Relaxed surfaces of Zr2AlN (P63/mmc)

Miller indices refer to the conventional cell with roughly a = 3.2 Å, c = 14.3 Å. A slab's termination, or an adsorbate's site, needn't be the most stable one. Unless it was free, the lattice is the bulk crystal's, which may come from another functional.

A (10-10) slab (8 Al, 8 N and 16 Zr atoms), relaxed in PBEsol:
32
Lattice="3.2208 0 0 0 14.3212 0 0 0 27.087" pbc="T T F"
Al 1.61 3.58 7.951
Zr 0 1.199 8.564
Zr 0 5.962 8.564
N 1.61 7.257 9.304
N 1.61 14.225 9.304
Zr 0 8.406 10.314
Zr 0 13.075 10.314
Al 0 3.58 10.351
Zr 1.61 1.274 11.218
Zr 1.61 5.887 11.218
Al 1.61 10.741 11.331
N 0 7.187 12.138
N 0 14.295 12.138
Al 1.61 3.58 13.069
Zr 1.61 8.414 13.116
Zr 1.61 13.068 13.116
Zr 0 1.253 13.971
Zr 0 5.907 13.971
Al 0 10.741 14.018
N 1.61 0.026 14.949
N 1.61 7.135 14.949
Al 0 3.58 15.756
Zr 0 8.435 15.869
Zr 0 13.047 15.869
Al 1.61 10.741 16.736
Zr 1.61 1.246 16.773
Zr 1.61 5.915 16.773
N 0 0.096 17.783
N 0 7.065 17.783
Zr 1.61 8.36 18.523
Zr 1.61 13.122 18.523
Al 0 10.741 19.136

A (10-11) slab (16 Al, 16 N and 32 Zr atoms), relaxed in PBEsol:
64
Lattice="3.2208 0 0 0 29.1807 0 0 0 25.9514" pbc="T T F"
N 0 7.24 7.769
Al 1.61 3.12 8.208
Al 0 17.805 8.199
Zr 0 0.704 8.303
Zr 1.61 15.381 8.33
Zr 1.61 8.156 8.615
N 0 13.96 8.794
Zr 0 22.738 8.79
N 1.61 28.468 8.785
Zr 0 5.549 8.955
Zr 1.61 20.121 9.151
Zr 1.61 12.641 9.556
Zr 0 27.162 9.57
N 1.61 6.544 10.145
Al 0 10.212 10.154
Al 1.61 24.731 10.223
N 0 21.15 10.289
Al 0 2.762 10.529
Al 1.61 17.408 10.549
Zr 1.61 0.325 10.892
Zr 0 14.956 10.933
Zr 0 7.551 11.394
Zr 1.61 22.138 11.483
N 1.61 13.502 11.588
N 0 28.055 11.581
Zr 1.61 4.898 11.728
Zr 0 19.51 11.829
Zr 0 12.114 12.315
Zr 1.61 26.691 12.349
Al 1.61 9.648 12.742
Al 0 24.238 12.818
N 0 5.949 12.903
N 1.61 20.565 13.048
Al 1.61 2.276 13.134
Al 0 16.866 13.21
Zr 1.61 14.401 13.637
Zr 0 29.004 13.602
Zr 1.61 7.004 14.122
Zr 0 21.616 14.224
N 0 13.012 14.364
N 1.61 27.641 14.371
Zr 0 4.377 14.469
Zr 1.61 18.963 14.558
Zr 1.61 11.558 15.019
Zr 0 26.19 15.059
Al 0 9.107 15.402
Al 1.61 23.752 15.422
Al 0 1.783 15.728
N 1.61 5.365 15.662
Al 1.61 16.302 15.798
N 0 19.97 15.806
Zr 0 13.873 16.395
Zr 1.61 28.533 16.381
Zr 0 6.394 16.801
Zr 1.61 20.965 16.996
Zr 1.61 3.776 17.161
N 1.61 12.554 17.157
N 0 27.227 17.166
Zr 0 18.358 17.337
Zr 0 11.133 17.622
Zr 1.61 25.81 17.649
Al 0 23.394 17.743
Al 1.61 8.709 17.752
N 1.61 19.274 18.183

A (20-21) slab (16 Al, 16 N and 32 Zr atoms), relaxed in PBEsol with the first 28 atoms held:
64
Lattice="3.2208 0 0 1.6104 28.778 0 0 0 27.9621" pbc="T T F"
Zr 1.61 19.674 11.664
Al 1.61 2.933 11.902
N 3.221 13.713 12.018
Al 1.61 24.494 12.134
Zr 1.61 7.752 12.372
Zr 3.221 0.535 12.603
N 3.221 20.84 12.712
Zr 1.61 12.367 12.821
Zr 3.221 5.15 13.052
Al 1.61 17.186 13.29
N 3.221 27.967 13.406
Al 3.221 9.969 13.522
Zr 1.61 22.006 13.76
Zr 3.221 14.789 13.991
N 1.61 6.316 14.1
Zr 1.61 26.621 14.209
Zr 3.221 19.404 14.44
Al 3.221 2.662 14.678
N 1.61 13.443 14.794
Al 3.221 24.223 14.91
Zr 3.221 7.482 15.148
Zr 1.61 0.265 15.379
N 1.61 20.57 15.488
Zr 3.221 12.097 15.597
Zr 1.61 4.88 15.828
Al 3.221 16.916 16.066
N 1.61 27.697 16.182
Al 1.61 9.699 16.298
Zr 3.221 5.695 7.744
Al 1.61 17.686 8.166
N 1.61 6.936 8.475
Zr 3.221 15.273 8.573
Zr 3.221 19.981 9.018
N 1.61 13.913 9.179
Al 3.221 3.107 9.34
Zr 3.221 7.999 9.579
Zr 1.61 0.754 9.931
N 1.61 21.195 9.876
Zr 3.221 12.67 10.064
Zr 1.61 5.426 10.286
Al 3.221 17.459 10.571
N 1.61 28.168 10.552
Al 1.61 10.235 10.824
Zr 3.221 22.245 10.987
Zr 1.61 15.082 11.227
N 3.221 6.617 11.326
Zr 3.221 26.928 11.433
Zr 3.221 21.76 16.527
Zr 1.61 14.492 16.758
N 3.221 6.005 16.91
Zr 3.221 26.324 16.975
Zr 1.61 19.172 17.208
Al 1.61 2.342 17.287
N 3.221 13.249 17.646
Al 1.61 23.955 17.629
Zr 1.61 7.164 17.807
Zr 1.61 28.717 18.132
Zr 1.61 11.894 18.26
N 3.221 20.225 18.314
Al 3.221 9.469 18.678
N 3.221 27.489 19.037
Zr 1.61 21.435 19.177
Zr 1.61 26.129 19.632
Al 3.221 23.719 20.039

A (21-30) slab (20 Al, 20 N and 40 Zr atoms), relaxed in PBEsol:
80
Lattice="8.5215 0 0 0 14.3212 0 0 0 25.894" pbc="T T F"
Zr 3.721 1.164 8.006
Zr 3.721 5.997 8.006
Al 2.061 3.58 8.079
N 5.349 7.278 8.308
N 5.349 14.204 8.308
Zr 7.114 8.391 8.585
Zr 7.114 13.091 8.585
Al 7.463 3.58 8.892
Zr 0.688 1.202 8.964
Zr 0.688 5.959 8.964
N 2.482 7.184 9.221
N 2.482 14.298 9.221
Al 0.129 10.741 9.393
Al 4.445 3.58 9.53
Zr 4.224 8.452 9.707
Zr 4.224 13.03 9.707
Zr 6.103 1.22 9.937
Zr 6.103 5.941 9.937
Al 5.978 10.741 9.967
N 7.917 7.202 10.231
N 7.917 14.28 10.231
Zr 1.24 8.391 10.635
Zr 1.24 13.091 10.635
Al 1.17 3.58 10.742
Zr 3.054 1.317 11.027
Zr 3.054 5.843 11.027
Al 2.993 10.741 11.145
N 4.862 7.182 11.367
N 4.862 14.3 11.367
Al 6.647 3.58 11.729
Zr 6.725 8.447 11.696
Zr 6.725 13.035 11.696
Zr 8.507 1.23 12.027
Zr 8.507 5.93 12.027
Al 0.074 10.741 12.208
N 1.828 0.02 12.423
N 1.828 7.141 12.423
Al 3.688 3.58 12.83
Zr 3.64 8.396 12.806
Zr 3.64 13.086 12.806
Zr 5.49 1.235 13.088
Zr 5.49 5.926 13.088
Al 5.442 10.741 13.064
N 7.302 7.18 13.471
N 7.302 14.302 13.471
Al 0.535 3.58 13.686
Zr 0.623 8.391 13.867
Zr 0.623 13.091 13.867
Zr 2.405 1.286 14.198
Zr 2.405 5.875 14.198
Al 2.483 10.741 14.165
N 4.268 0.022 14.527
N 4.268 7.139 14.527
Al 6.137 3.58 14.749
Zr 6.076 8.478 14.867
Zr 6.076 13.004 14.867
Al 7.96 10.741 15.152
Zr 7.891 1.23 15.259
Zr 7.891 5.93 15.259
N 1.213 0.041 15.662
N 1.213 7.12 15.662
Al 3.153 3.58 15.927
Zr 3.028 8.381 15.957
Zr 3.028 13.101 15.957
Zr 4.906 1.291 16.187
Zr 4.906 5.869 16.187
Al 4.685 10.741 16.364
Al 0.479 3.58 16.501
N 6.648 0.023 16.673
N 6.648 7.138 16.673
Zr 8.442 8.362 16.93
Zr 8.442 13.12 16.93
Al 1.668 10.741 17.002
Zr 2.016 1.23 17.309
Zr 2.016 5.93 17.309
N 3.781 0.118 17.586
N 3.781 7.043 17.586
Al 7.07 10.741 17.815
Zr 5.409 8.324 17.888
Zr 5.409 13.157 17.888
